Relaxed structures from a DFT study of F at the Σ13 (510)[001] symmetric tilt grain boundary in bcc Mo

They can include metastable forms and reference structures, such as a clean host or a free molecule. Learned potentials proposed many of the starting structures, and made any amorphous part.

A periodic cell (1 F and 126 Mo atoms), relaxed in r2SCAN with the first 18 atoms held:
127
Lattice="4.7262 8.0329 0 -4.7262 8.0329 0 0 0 26.3832" pbc="T T T"
Mo -3.151 6.823 0
Mo 0 6.823 0
Mo 3.151 6.823 0
Mo -3.151 9.971 0
Mo 0 9.97 0
Mo 3.151 9.97 0
Mo 0 3.778 1.269
Mo -1.575 11.81 1.269
Mo 1.575 11.81 1.269
Mo 0 0.577 1.606
Mo -1.575 8.61 1.606
Mo 1.575 8.61 1.606
Mo 0 0.577 24.777
Mo -1.575 8.61 24.777
Mo 1.575 8.61 24.777
Mo 0 3.778 25.114
Mo -1.575 11.81 25.114
Mo 1.575 11.81 25.114
Mo -1.577 5.631 2.174
Mo 1.575 5.631 2.175
Mo -0.001 13.665 2.173
Mo -3.152 10.492 2.963
Mo -0.002 10.492 2.962
Mo 3.15 10.492 2.962
Mo -3.152 7.408 3.433
Mo -0.003 7.407 3.431
Mo 3.15 7.407 3.431
Mo -0.002 4.349 4.148
Mo -1.578 12.382 4.148
Mo 1.573 12.383 4.149
Mo -0.002 1.223 4.713
Mo -1.579 9.255 4.713
Mo 1.573 9.252 4.706
Mo -1.577 6.183 5.301
Mo 1.573 6.179 5.299
Mo -0.004 14.216 5.301
Mo -1.578 3.091 5.956
Mo 1.571 3.089 5.962
Mo -0.006 11.124 5.956
Mo -3.155 8.033 6.559
Mo -0.004 8.032 6.552
Mo 3.147 8.032 6.551
Mo -0.003 4.953 7.176
Mo -1.583 12.987 7.176
Mo 1.57 12.991 7.172
Mo -0.001 1.853 7.802
Mo -1.587 9.886 7.803
Mo 1.568 9.888 7.769
Mo -1.585 6.803 8.412
Mo 1.569 6.805 8.395
Mo -0.003 14.836 8.411
Mo -1.587 3.696 8.975
Mo 1.568 3.695 8.99
Mo -0.004 11.73 8.976
Mo -0.022 8.643 9.634
Mo 3.16 8.643 9.633
Mo -3.157 8.657 9.689
Mo -3.161 5.594 10.203
Mo -0.003 5.576 10.203
Mo 3.134 5.575 10.203
Mo 1.564 10.517 10.742
Mo -0.014 2.406 10.898
Mo -1.586 10.44 10.899
Mo 1.572 7.418 11.488
Mo -1.584 7.461 11.538
Mo 0.001 15.495 11.536
Mo 1.558 4.229 11.925
Mo -1.558 4.261 11.913
Mo -0.053 12.296 11.915
F 1.58 9.399 12.53
Mo -3.15 6.125 13.187
Mo 0.01 6.146 13.192
Mo 3.143 6.149 13.191
Mo -3.148 9.39 13.21
Mo -0.404 9.36 13.502
Mo 3.566 9.364 13.506
Mo 1.594 4.27 14.45
Mo -1.571 4.287 14.469
Mo 0.036 12.316 14.467
Mo -1.585 7.463 14.849
Mo 0.025 15.495 14.85
Mo 1.581 7.436 14.909
Mo 0.033 2.43 15.5
Mo -1.582 10.46 15.499
Mo 1.59 10.475 15.526
Mo -3.141 5.582 16.2
Mo 0.018 5.571 16.191
Mo 3.155 5.572 16.19
Mo -3.142 8.651 16.725
Mo 0.011 8.66 16.714
Mo 3.158 8.66 16.715
Mo -1.574 3.706 17.407
Mo 1.584 3.702 17.41
Mo 0.016 11.74 17.406
Mo -1.564 6.81 17.976
Mo 1.583 6.817 17.981
Mo 0.004 14.844 17.976
Mo 0.005 1.857 18.586
Mo -1.566 9.889 18.586
Mo 1.582 9.89 18.582
Mo 0.008 4.955 19.212
Mo -1.569 12.987 19.21
Mo 1.582 12.988 19.218
Mo -3.144 8.033 19.827
Mo 0.006 8.034 19.828
Mo 3.157 8.034 19.828
Mo -1.569 3.089 20.427
Mo 1.582 3.087 20.431
Mo 0.007 11.123 20.427
Mo -1.57 6.183 21.086
Mo 1.582 6.181 21.083
Mo 0.007 14.217 21.086
Mo 0.006 1.224 21.672
Mo -1.57 9.257 21.673
Mo 1.581 9.256 21.67
Mo 0.005 4.352 22.234
Mo -1.57 12.384 22.233
Mo 1.581 12.383 22.235
Mo -3.147 7.41 22.952
Mo 0.004 7.409 22.951
Mo 3.154 7.409 22.951
Mo -3.147 10.493 23.422
Mo 0.004 10.493 23.422
Mo 3.155 10.493 23.422
Mo -1.573 5.631 24.21
Mo 1.577 5.631 24.209
Mo 0.001 13.664 24.21

A periodic cell (1 F and 125 Mo atoms), relaxed in r2SCAN with the first 18 atoms held:
126
Lattice="4.7262 8.0329 0 -4.7262 8.0329 0 0 0 26.3832" pbc="T T T"
Mo -3.151 6.823 0
Mo 0 6.823 0
Mo 3.151 6.823 0
Mo -3.151 9.971 0
Mo 0 9.97 0
Mo 3.151 9.97 0
Mo 0 3.778 1.269
Mo -1.575 11.81 1.269
Mo 1.575 11.81 1.269
Mo 0 0.577 1.606
Mo -1.575 8.61 1.606
Mo 1.575 8.61 1.606
Mo 0 0.577 24.777
Mo -1.575 8.61 24.777
Mo 1.575 8.61 24.777
Mo 0 3.778 25.114
Mo -1.575 11.81 25.114
Mo 1.575 11.81 25.114
Mo -1.575 5.633 2.205
Mo 1.575 5.633 2.196
Mo -0.001 13.666 2.204
Mo -3.15 10.502 2.985
Mo 0 10.501 2.98
Mo 3.151 10.501 2.98
Mo -3.15 7.418 3.456
Mo 0 7.419 3.464
Mo 3.152 7.419 3.464
Mo 0.001 4.36 4.18
Mo -1.576 12.393 4.18
Mo 1.575 12.393 4.176
Mo 0.003 1.237 4.746
Mo -1.577 9.27 4.746
Mo 1.576 9.272 4.75
Mo 1.575 6.201 5.331
Mo 0.001 14.233 5.349
Mo -1.575 6.2 5.351
Mo -1.577 3.102 5.997
Mo 1.575 3.114 6.012
Mo 0.001 11.137 5.997
Mo -3.151 8.06 6.599
Mo 0.001 8.051 6.617
Mo 3.149 8.05 6.616
Mo 0.002 4.973 7.215
Mo -1.579 13.006 7.215
Mo 1.575 13.003 7.209
Mo 0.001 1.87 7.855
Mo -1.579 9.903 7.855
Mo 1.574 9.909 7.873
Mo -1.571 6.833 8.473
Mo 1.575 6.827 8.46
Mo -0.004 14.866 8.473
Mo -1.566 3.706 9.03
Mo -0.012 11.739 9.028
Mo 1.574 3.743 9.074
Mo -3.152 8.698 9.738
Mo -0.01 8.703 9.764
Mo 3.159 8.703 9.763
Mo -3.153 5.605 10.212
Mo 0.02 5.608 10.249
Mo 3.126 5.609 10.248
Mo 0.001 2.503 10.934
Mo -1.58 10.536 10.933
Mo 1.573 10.451 11.003
Mo -1.583 7.5 11.602
Mo 1.577 7.462 11.574
Mo 0.01 15.533 11.602
Mo -1.596 4.278 11.907
Mo 0.012 12.313 11.905
F 1.575 3.044 12.416
Mo -3.15 6.061 13.186
Mo 0.013 6.088 13.161
Mo 3.141 6.089 13.162
Mo 0.009 9.272 13.202
Mo 3.141 9.272 13.203
Mo -3.151 9.111 13.371
Mo 1.577 4.244 14.287
Mo -1.567 4.224 14.434
Mo 0 12.257 14.434
Mo -1.572 7.412 14.798
Mo 1.578 7.418 14.773
Mo 0.002 15.444 14.798
Mo 0.005 2.381 15.395
Mo -1.575 10.414 15.393
Mo 1.578 10.411 15.374
Mo 0.031 5.516 16.121
Mo 3.125 5.516 16.121
Mo -3.148 5.543 16.162
Mo 0.006 8.617 16.631
Mo 3.148 8.617 16.632
Mo -3.149 8.631 16.655
Mo -1.572 3.659 17.345
Mo 1.577 3.667 17.312
Mo 0.001 11.693 17.345
Mo -1.572 6.783 17.919
Mo 1.577 6.779 17.914
Mo 0 14.816 17.919
Mo 0.002 1.827 18.516
Mo -1.575 9.86 18.516
Mo 1.577 9.859 18.514
Mo 0.002 4.926 19.159
Mo -1.575 12.96 19.159
Mo 1.577 12.957 19.171
Mo -3.149 8.009 19.782
Mo 0.002 8.011 19.775
Mo 3.152 8.012 19.775
Mo -1.574 3.068 20.384
Mo 1.577 3.066 20.375
Mo 0.003 11.1 20.384
Mo -1.573 6.167 21.043
Mo 1.577 6.163 21.043
Mo 0.002 14.199 21.043
Mo 0.002 1.21 21.637
Mo -1.574 9.243 21.636
Mo 1.577 9.242 21.635
Mo 0.002 4.336 22.203
Mo -1.575 12.369 22.202
Mo 1.577 12.368 22.204
Mo -3.149 7.403 22.926
Mo 0.001 7.402 22.923
Mo 3.152 7.403 22.923
Mo -3.15 10.489 23.401
Mo 0.002 10.487 23.403
Mo 3.152 10.487 23.403
Mo -1.575 5.626 24.181
Mo 1.576 5.626 24.184
Mo 0.001 13.658 24.18

A periodic cell (1 F and 126 Mo atoms), relaxed in r2SCAN with the first 18 atoms held:
127
Lattice="4.7262 8.0329 0 -4.7262 8.0329 0 0 0 26.3832" pbc="T T T"
Mo -3.151 6.823 0
Mo 0 6.823 0
Mo 3.151 6.823 0
Mo -3.151 9.971 0
Mo 0 9.97 0
Mo 3.151 9.97 0
Mo 0 3.778 1.269
Mo -1.575 11.81 1.269
Mo 1.575 11.81 1.269
Mo 0 0.577 1.606
Mo -1.575 8.61 1.606
Mo 1.575 8.61 1.606
Mo 0 0.577 24.777
Mo -1.575 8.61 24.777
Mo 1.575 8.61 24.777
Mo 0 3.778 25.114
Mo -1.575 11.81 25.114
Mo 1.575 11.81 25.114
Mo -1.576 5.626 2.178
Mo 1.575 5.626 2.177
Mo 0 13.659 2.181
Mo -3.151 10.481 2.966
Mo 0 10.481 2.966
Mo 3.151 10.481 2.966
Mo -3.151 7.396 3.439
Mo -0.001 7.394 3.436
Mo 3.151 7.396 3.439
Mo 0 4.328 4.158
Mo -1.576 12.363 4.154
Mo 1.575 12.362 4.154
Mo -0.001 1.203 4.722
Mo -1.577 9.235 4.719
Mo 1.576 9.235 4.72
Mo -1.577 6.157 5.305
Mo 1.574 6.157 5.305
Mo -0.001 14.191 5.309
Mo -1.576 3.06 5.968
Mo 1.572 3.061 5.969
Mo -0.002 11.092 5.967
Mo -3.154 8.004 6.569
Mo -0.002 7.995 6.554
Mo 3.15 8.004 6.57
Mo -0.002 4.913 7.181
Mo -1.577 12.951 7.177
Mo 1.573 12.951 7.177
Mo -0.003 1.818 7.828
Mo -1.581 9.849 7.817
Mo 1.575 9.849 7.817
Mo -1.58 6.764 8.414
Mo 1.575 6.764 8.414
Mo -0.002 14.807 8.426
Mo -1.583 3.647 9
Mo 1.577 3.647 9.002
Mo -0.003 11.683 8.983
Mo -0.004 8.6 9.637
Mo -3.161 8.616 9.695
Mo 3.154 8.616 9.694
Mo -3.166 5.522 10.202
Mo -0.004 5.517 10.19
Mo 3.159 5.522 10.203
Mo -1.578 10.396 10.918
Mo 1.568 10.395 10.917
Mo -0.006 2.38 10.962
Mo -1.588 7.386 11.508
Mo 1.584 7.386 11.509
Mo -0.001 15.492 11.581
Mo -1.599 4.208 11.929
Mo 1.58 4.207 11.932
Mo -0.008 12.314 11.889
Mo -0.002 9.041 12.665
Mo -3.141 6.107 13.185
Mo 0 6.05 13.182
Mo 3.142 6.108 13.184
Mo -3.166 9.264 13.213
Mo 3.163 9.265 13.212
F 0.004 10.575 14.069
Mo -1.566 4.286 14.478
Mo 1.584 4.287 14.479
Mo 0.008 12.584 14.565
Mo -1.561 7.511 14.788
Mo 1.569 7.513 14.788
Mo 0.004 15.588 14.79
Mo 0.006 2.458 15.421
Mo -1.617 10.484 15.534
Mo 1.628 10.487 15.532
Mo 0.004 5.614 16.186
Mo -3.134 5.654 16.201
Mo 3.143 5.654 16.202
Mo -3.144 8.702 16.673
Mo 0.004 8.667 16.734
Mo 3.151 8.702 16.673
Mo -1.567 3.725 17.397
Mo 1.574 3.726 17.397
Mo 0.004 11.755 17.417
Mo -1.567 6.851 17.969
Mo 1.574 6.852 17.969
Mo 0.003 14.884 17.973
Mo 0.002 1.886 18.551
Mo -1.576 9.922 18.581
Mo 1.581 9.922 18.58
Mo 0.003 4.984 19.207
Mo -1.572 13.022 19.205
Mo 1.578 13.022 19.205
Mo -3.148 8.066 19.816
Mo 0.003 8.062 19.816
Mo 3.154 8.066 19.816
Mo -1.57 3.116 20.419
Mo 1.577 3.116 20.419
Mo 0.004 11.147 20.424
Mo -1.572 6.205 21.075
Mo 1.578 6.205 21.075
Mo 0.003 14.241 21.081
Mo 0.003 1.244 21.66
Mo -1.574 9.274 21.667
Mo 1.58 9.274 21.667
Mo 0.002 4.365 22.229
Mo -1.574 12.402 22.228
Mo 1.579 12.401 22.228
Mo -3.149 7.422 22.946
Mo 0.002 7.421 22.943
Mo 3.153 7.422 22.945
Mo -3.149 10.504 23.417
Mo 0.002 10.502 23.418
Mo 3.153 10.503 23.417
Mo -1.575 5.635 24.205
Mo 1.577 5.636 24.205
Mo 0.001 13.669 24.208

A periodic cell (1 F and 126 Mo atoms), relaxed in r2SCAN with the first 18 atoms held:
127
Lattice="4.7262 8.0329 0 -4.7262 8.0329 0 0 0 26.3832" pbc="T T T"
Mo -3.151 6.823 0
Mo 0 6.823 0
Mo 3.151 6.823 0
Mo -3.151 9.971 0
Mo 0 9.97 0
Mo 3.151 9.97 0
Mo 0 3.778 1.269
Mo -1.575 11.81 1.269
Mo 1.575 11.81 1.269
Mo 0 0.577 1.606
Mo -1.575 8.61 1.606
Mo 1.575 8.61 1.606
Mo 0 0.577 24.777
Mo -1.575 8.61 24.777
Mo 1.575 8.61 24.777
Mo 0 3.778 25.114
Mo -1.575 11.81 25.114
Mo 1.575 11.81 25.114
Mo -1.576 5.631 2.184
Mo 1.576 5.631 2.184
Mo 0 13.663 2.183
Mo -3.151 10.492 2.97
Mo 0.001 10.493 2.97
Mo 3.152 10.492 2.97
Mo -3.15 7.408 3.446
Mo 0.001 7.409 3.443
Mo 3.151 7.408 3.446
Mo 0.001 4.349 4.161
Mo -1.574 12.38 4.158
Mo 1.575 12.38 4.158
Mo 0.001 1.222 4.726
Mo -1.574 9.258 4.727
Mo 1.575 9.257 4.727
Mo -1.576 6.183 5.317
Mo 1.577 6.183 5.317
Mo 0 14.214 5.313
Mo -1.578 3.086 5.973
Mo 1.577 3.086 5.973
Mo 0 11.12 5.973
Mo -3.15 8.033 6.581
Mo 0 8.033 6.573
Mo 3.15 8.034 6.58
Mo -0.001 4.952 7.189
Mo -1.575 12.985 7.18
Mo 1.575 12.985 7.181
Mo -0.001 1.854 7.832
Mo -1.576 9.883 7.835
Mo 1.575 9.883 7.835
Mo -1.575 6.81 8.434
Mo 1.573 6.81 8.434
Mo -0.001 14.85 8.418
Mo -1.574 3.691 8.993
Mo 1.573 3.691 8.992
Mo -0.001 11.719 8.993
Mo -0.001 8.635 9.698
Mo -3.155 8.661 9.708
Mo 3.152 8.661 9.709
Mo -3.165 5.583 10.189
Mo -0.002 5.568 10.213
Mo 3.161 5.584 10.187
Mo -0.002 2.384 10.907
Mo -1.558 10.42 10.959
Mo 1.553 10.423 10.96
Mo -1.585 7.453 11.575
Mo 1.586 7.454 11.575
Mo 0.001 15.495 11.578
Mo 1.712 4.221 11.85
Mo -1.719 4.219 11.857
Mo -0.007 12.288 11.918
F 0.001 4.112 13.19
Mo -3.167 6.098 13.192
Mo 3.17 6.096 13.192
Mo 0 6.242 13.192
Mo -3.119 9.239 13.198
Mo 3.116 9.238 13.192
Mo 0 9.335 13.192
Mo -1.707 4.223 14.534
Mo 1.719 4.223 14.528
Mo 0.009 12.288 14.465
Mo -1.582 7.455 14.81
Mo 1.59 7.454 14.809
Mo 0.004 15.495 14.806
Mo -1.551 10.424 15.424
Mo 1.561 10.423 15.425
Mo 0.005 2.385 15.477
Mo -3.159 5.584 16.196
Mo 0.005 5.569 16.171
Mo 3.166 5.583 16.195
Mo 0.003 8.635 16.685
Mo -3.15 8.661 16.675
Mo 3.156 8.66 16.675
Mo -1.57 3.691 17.392
Mo 1.577 3.691 17.391
Mo 0.003 11.718 17.39
Mo -1.571 6.812 17.951
Mo 1.577 6.812 17.95
Mo 0.003 14.852 17.966
Mo -1.573 9.885 18.548
Mo 1.578 9.884 18.549
Mo 0.002 1.855 18.552
Mo 0.002 4.953 19.193
Mo -1.573 12.985 19.202
Mo 1.578 12.985 19.202
Mo -3.147 8.034 19.803
Mo 0.003 8.033 19.811
Mo 3.153 8.034 19.803
Mo -1.574 3.087 20.411
Mo 1.58 3.086 20.411
Mo 0.003 11.12 20.412
Mo -1.573 6.183 21.067
Mo 1.579 6.182 21.066
Mo 0.003 14.213 21.071
Mo 0.003 1.222 21.656
Mo -1.573 9.256 21.656
Mo 1.577 9.256 21.656
Mo 0.002 4.349 22.221
Mo -1.572 12.38 22.225
Mo 1.577 12.38 22.225
Mo -3.148 7.409 22.938
Mo 0.002 7.41 22.941
Mo 3.152 7.409 22.939
Mo -3.149 10.493 23.414
Mo 0.002 10.493 23.413
Mo 3.153 10.493 23.414
Mo -1.574 5.63 24.199
Mo 1.577 5.631 24.199
Mo 0.002 13.664 24.2

A periodic cell (1 F and 126 Mo atoms), relaxed in r2SCAN with the first 18 atoms held:
127
Lattice="4.7262 8.0329 0 -4.7262 8.0329 0 0 0 26.3832" pbc="T T T"
Mo -3.151 6.823 0
Mo 0 6.823 0
Mo 3.151 6.823 0
Mo -3.151 9.971 0
Mo 0 9.97 0
Mo 3.151 9.97 0
Mo 0 3.778 1.269
Mo -1.575 11.81 1.269
Mo 1.575 11.81 1.269
Mo 0 0.577 1.606
Mo -1.575 8.61 1.606
Mo 1.575 8.61 1.606
Mo 0 0.577 24.777
Mo -1.575 8.61 24.777
Mo 1.575 8.61 24.777
Mo 0 3.778 25.114
Mo -1.575 11.81 25.114
Mo 1.575 11.81 25.114
Mo -1.576 5.63 2.184
Mo 1.575 5.63 2.185
Mo -0.001 13.664 2.183
Mo -3.151 10.492 2.97
Mo 0 10.492 2.971
Mo 3.15 10.492 2.97
Mo -3.151 7.408 3.443
Mo 0 7.409 3.444
Mo 3.15 7.408 3.444
Mo -0.001 4.349 4.158
Mo -1.576 12.381 4.158
Mo 1.575 12.381 4.159
Mo 0 1.225 4.725
Mo -1.577 9.257 4.725
Mo 1.575 9.254 4.727
Mo -1.576 6.183 5.316
Mo 1.574 6.18 5.311
Mo -0.001 14.216 5.316
Mo -1.577 3.087 5.975
Mo 1.573 3.086 5.972
Mo -0.002 11.12 5.976
Mo -3.153 8.034 6.575
Mo -0.002 8.033 6.577
Mo 3.149 8.033 6.577
Mo -0.001 4.953 7.186
Mo -1.579 12.986 7.185
Mo 1.573 12.985 7.183
Mo -0.005 1.851 7.828
Mo -1.577 9.884 7.829
Mo 1.572 9.886 7.823
Mo -1.579 6.807 8.43
Mo 1.573 6.813 8.417
Mo -0.003 14.839 8.43
Mo -1.589 3.687 9.002
Mo 1.572 3.693 8.997
Mo 0.007 11.72 9.004
Mo -3.154 8.654 9.704
Mo 0 8.658 9.713
Mo 3.145 8.658 9.713
Mo -3.155 5.582 10.198
Mo -0.002 5.574 10.204
Mo 3.144 5.573 10.204
Mo -0.001 2.415 10.929
Mo -1.586 10.448 10.93
Mo 1.569 10.437 10.894
Mo 1.574 7.428 11.532
Mo -1.588 7.461 11.574
Mo 0.012 15.493 11.573
Mo 1.566 4.238 11.929
Mo -1.539 4.312 11.898
Mo -0.055 12.341 11.902
Mo -3.149 6.093 13.192
Mo 0.026 6.116 13.192
Mo 3.129 6.118 13.192
Mo -0.313 9.222 13.192
Mo 3.468 9.22 13.191
Mo -3.151 9.379 13.193
F 1.579 10.266 13.192
Mo 1.588 4.239 14.457
Mo -1.518 4.31 14.485
Mo -0.034 12.342 14.486
Mo -1.582 7.461 14.81
Mo 0.017 15.493 14.812
Mo 1.58 7.429 14.852
Mo 0.013 2.417 15.454
Mo -1.572 10.447 15.454
Mo 1.584 10.437 15.49
Mo -3.144 5.583 16.186
Mo 0.008 5.573 16.179
Mo 3.156 5.574 16.18
Mo -3.145 8.654 16.68
Mo 0.009 8.657 16.671
Mo 3.153 8.657 16.67
Mo -1.58 3.686 17.381
Mo 1.581 3.694 17.388
Mo 0.016 11.72 17.381
Mo -1.571 6.808 17.955
Mo 1.58 6.815 17.968
Mo 0.005 14.841 17.955
Mo 0.002 1.852 18.555
Mo -1.57 9.885 18.555
Mo 1.579 9.887 18.561
Mo 0.005 4.954 19.197
Mo -1.573 12.986 19.198
Mo 1.579 12.986 19.2
Mo -3.147 8.034 19.809
Mo 0.004 8.034 19.806
Mo 3.155 8.034 19.806
Mo -1.571 3.087 20.409
Mo 1.58 3.087 20.412
Mo 0.004 11.12 20.409
Mo -1.571 6.182 21.069
Mo 1.579 6.18 21.073
Mo 0.004 14.216 21.068
Mo 0.004 1.224 21.658
Mo -1.573 9.257 21.658
Mo 1.579 9.252 21.656
Mo 0.003 4.349 22.225
Mo -1.572 12.382 22.225
Mo 1.579 12.381 22.224
Mo -3.148 7.409 22.941
Mo 0.002 7.41 22.94
Mo 3.153 7.409 22.94
Mo -3.148 10.493 23.414
Mo 0.003 10.492 23.413
Mo 3.153 10.493 23.413
Mo -1.574 5.63 24.2
Mo 1.577 5.63 24.2
Mo 0.001 13.664 24.201

A periodic cell (1 F and 126 Mo atoms), relaxed in r2SCAN with the first 18 atoms held:
127
Lattice="4.7262 8.0329 0 -4.7262 8.0329 0 0 0 26.3832" pbc="T T T"
Mo -3.151 6.823 0
Mo 0 6.823 0
Mo 3.151 6.823 0
Mo -3.151 9.971 0
Mo 0 9.97 0
Mo 3.151 9.97 0
Mo 0 3.778 1.269
Mo -1.575 11.81 1.269
Mo 1.575 11.81 1.269
Mo 0 0.577 1.606
Mo -1.575 8.61 1.606
Mo 1.575 8.61 1.606
Mo 0 0.577 24.777
Mo -1.575 8.61 24.777
Mo 1.575 8.61 24.777
Mo 0 3.778 25.114
Mo -1.575 11.81 25.114
Mo 1.575 11.81 25.114
Mo -1.577 5.631 2.175
Mo 1.575 5.632 2.173
Mo -0.002 13.664 2.174
Mo -3.153 10.493 2.962
Mo -0.001 10.492 2.962
Mo 3.149 10.492 2.963
Mo -3.154 7.408 3.431
Mo -0.001 7.407 3.431
Mo 3.149 7.408 3.433
Mo -0.004 4.349 4.148
Mo -1.579 12.383 4.149
Mo 1.572 12.383 4.148
Mo -0.005 1.223 4.713
Mo -1.579 9.253 4.706
Mo 1.573 9.256 4.713
Mo -1.58 6.18 5.298
Mo 1.571 6.184 5.301
Mo -0.003 14.216 5.301
Mo -1.582 3.09 5.962
Mo 1.567 3.092 5.956
Mo -0.005 11.125 5.956
Mo -3.157 8.034 6.552
Mo -0.005 8.034 6.551
Mo 3.145 8.034 6.559
Mo -0.01 4.955 7.175
Mo -1.583 12.992 7.172
Mo 1.57 12.988 7.176
Mo -0.014 1.855 7.802
Mo -1.585 9.889 7.769
Mo 1.572 9.887 7.802
Mo -1.584 6.807 8.395
Mo 1.57 6.805 8.411
Mo -0.012 14.838 8.412
Mo -1.585 3.697 8.99
Mo 1.569 3.698 8.976
Mo -0.014 11.731 8.975
Mo -3.175 8.645 9.634
Mo 0.007 8.645 9.633
Mo 3.142 8.659 9.689
Mo -3.157 5.578 10.203
Mo -0.02 5.577 10.203
Mo 3.137 5.596 10.203
Mo -1.59 10.52 10.742
Mo -0.014 2.409 10.899
Mo 1.558 10.441 10.898
Mo -1.581 7.42 11.488
Mo 1.574 7.465 11.536
Mo -0.011 15.496 11.537
Mo -1.597 4.231 11.925
Mo 1.518 4.265 11.915
Mo 0.013 12.296 11.913
F -1.572 9.4 12.53
Mo -3.143 6.15 13.192
Mo 3.149 6.128 13.186
Mo -0.01 6.152 13.191
Mo 3.154 9.393 13.211
Mo -3.557 9.363 13.503
Mo 0.413 9.367 13.505
Mo -1.556 4.273 14.45
Mo 1.611 4.285 14.467
Mo 0.004 12.323 14.469
Mo -0.012 15.499 14.849
Mo -1.571 7.439 14.909
Mo 1.598 7.466 14.85
Mo -0.007 2.43 15.5
Mo -1.562 10.478 15.527
Mo 1.607 10.465 15.499
Mo -3.134 5.574 16.191
Mo 0.003 5.574 16.19
Mo 3.159 5.585 16.2
Mo -3.142 8.662 16.714
Mo 0.005 8.663 16.715
Mo 3.158 8.653 16.725
Mo -1.568 3.704 17.411
Mo 1.59 3.709 17.407
Mo 0 11.741 17.407
Mo -1.569 6.819 17.981
Mo 1.577 6.813 17.976
Mo 0.01 14.845 17.977
Mo 0.008 1.858 18.586
Mo -1.57 9.892 18.582
Mo 1.579 9.892 18.586
Mo 0.005 4.956 19.21
Mo -1.57 12.99 19.218
Mo 1.582 12.99 19.212
Mo -3.146 8.036 19.828
Mo 0.005 8.036 19.828
Mo 3.156 8.034 19.827
Mo -1.57 3.089 20.431
Mo 1.581 3.091 20.427
Mo 0.005 11.124 20.428
Mo -1.57 6.182 21.084
Mo 1.581 6.185 21.086
Mo 0.004 14.217 21.086
Mo 0.004 1.225 21.673
Mo -1.571 9.257 21.67
Mo 1.58 9.258 21.672
Mo 0.004 4.352 22.234
Mo -1.571 12.384 22.235
Mo 1.58 12.386 22.234
Mo -3.148 7.41 22.951
Mo 0.003 7.41 22.951
Mo 3.154 7.41 22.952
Mo -3.148 10.494 23.422
Mo 0.003 10.493 23.422
Mo 3.154 10.493 23.422
Mo -1.574 5.631 24.209
Mo 1.577 5.631 24.21
Mo 0.002 13.664 24.21

A periodic cell (1 F and 126 Mo atoms), relaxed in r2SCAN with the first 18 atoms held:
127
Lattice="4.7262 8.0329 0 -4.7262 8.0329 0 0 0 26.3832" pbc="T T T"
Mo -3.151 6.823 0
Mo 0 6.823 0
Mo 3.151 6.823 0
Mo -3.151 9.971 0
Mo 0 9.97 0
Mo 3.151 9.97 0
Mo 0 3.778 1.269
Mo -1.575 11.81 1.269
Mo 1.575 11.81 1.269
Mo 0 0.577 1.606
Mo -1.575 8.61 1.606
Mo 1.575 8.61 1.606
Mo 0 0.577 24.777
Mo -1.575 8.61 24.777
Mo 1.575 8.61 24.777
Mo 0 3.778 25.114
Mo -1.575 11.81 25.114
Mo 1.575 11.81 25.114
Mo -1.577 5.635 2.178
Mo 1.575 5.636 2.177
Mo -0.001 13.668 2.178
Mo -3.151 10.503 2.966
Mo 0 10.502 2.966
Mo 3.15 10.503 2.967
Mo -3.151 7.42 3.441
Mo 0 7.42 3.438
Mo 3.15 7.421 3.438
Mo -0.002 4.368 4.155
Mo -1.575 12.401 4.155
Mo 1.575 12.398 4.154
Mo -0.003 1.242 4.716
Mo -1.575 9.274 4.716
Mo 1.574 9.277 4.724
Mo -1.577 6.205 5.309
Mo 1.574 6.207 5.303
Mo 0 14.238 5.309
Mo -1.578 3.115 5.965
Mo 1.574 3.113 5.961
Mo 0.001 11.149 5.965
Mo -3.152 8.062 6.567
Mo -0.002 8.066 6.568
Mo 3.149 8.065 6.568
Mo -0.002 4.988 7.178
Mo -1.578 13.021 7.178
Mo 1.573 13.016 7.176
Mo -0.006 1.888 7.803
Mo -1.576 9.921 7.802
Mo 1.572 9.918 7.832
Mo -1.583 6.85 8.415
Mo 1.573 6.849 8.412
Mo 0.003 14.882 8.415
Mo -1.583 3.725 8.987
Mo 1.572 3.721 8.967
Mo 0.002 11.757 8.986
Mo -3.154 8.668 9.649
Mo -0.006 8.702 9.71
Mo 3.151 8.703 9.711
Mo -3.154 5.615 10.198
Mo -0.016 5.653 10.182
Mo 3.159 5.654 10.182
Mo -1.532 10.485 10.85
Mo -0.053 2.453 10.851
Mo 1.571 10.492 10.963
Mo -1.587 7.512 11.596
Mo 1.574 7.555 11.594
Mo 0.009 15.544 11.597
Mo 1.571 4.55 11.819
Mo -1.582 4.286 11.908
Mo -0.007 12.321 11.905
F -3.156 10.573 12.312
Mo -3.15 6.051 13.202
Mo -0.009 6.107 13.2
Mo 3.161 6.105 13.199
Mo 0.013 9.266 13.165
Mo 3.137 9.264 13.169
Mo -3.15 9.042 13.72
Mo -1.556 4.207 14.456
Mo 1.581 4.279 14.496
Mo -0.006 12.238 14.454
Mo 1.579 7.458 14.802
Mo -1.561 7.386 14.875
Mo -0.009 15.418 14.875
Mo 1.58 10.411 15.421
Mo 0.006 2.362 15.468
Mo -1.573 10.396 15.467
Mo -3.148 5.516 16.194
Mo 0.015 5.522 16.181
Mo 3.142 5.52 16.181
Mo -3.148 8.598 16.745
Mo 0.009 8.615 16.69
Mo 3.147 8.615 16.69
Mo -1.568 3.647 17.383
Mo 1.578 3.65 17.401
Mo -0.001 11.68 17.383
Mo -1.57 6.766 17.971
Mo 1.578 6.775 17.958
Mo 0 14.798 17.971
Mo -0.001 1.816 18.567
Mo -1.571 9.849 18.567
Mo 1.577 9.852 18.555
Mo 0.003 4.918 19.206
Mo 1.578 12.946 19.202
Mo -1.574 12.951 19.206
Mo -3.149 7.995 19.829
Mo 0.003 8.003 19.814
Mo 3.152 8.004 19.815
Mo -1.574 3.061 20.416
Mo 1.578 3.059 20.417
Mo 0.004 11.093 20.415
Mo -1.572 6.157 21.079
Mo 1.578 6.158 21.075
Mo 0.002 14.189 21.079
Mo 0.001 1.201 21.664
Mo -1.572 9.234 21.663
Mo 1.578 9.235 21.66
Mo 0.002 4.33 22.229
Mo -1.574 12.362 22.229
Mo 1.578 12.363 22.225
Mo -3.149 7.395 22.947
Mo 0.002 7.397 22.946
Mo 3.152 7.397 22.945
Mo -3.149 10.482 23.417
Mo 0.002 10.481 23.417
Mo 3.152 10.482 23.417
Mo -1.575 5.626 24.206
Mo 1.577 5.626 24.204
Mo 0.002 13.659 24.205
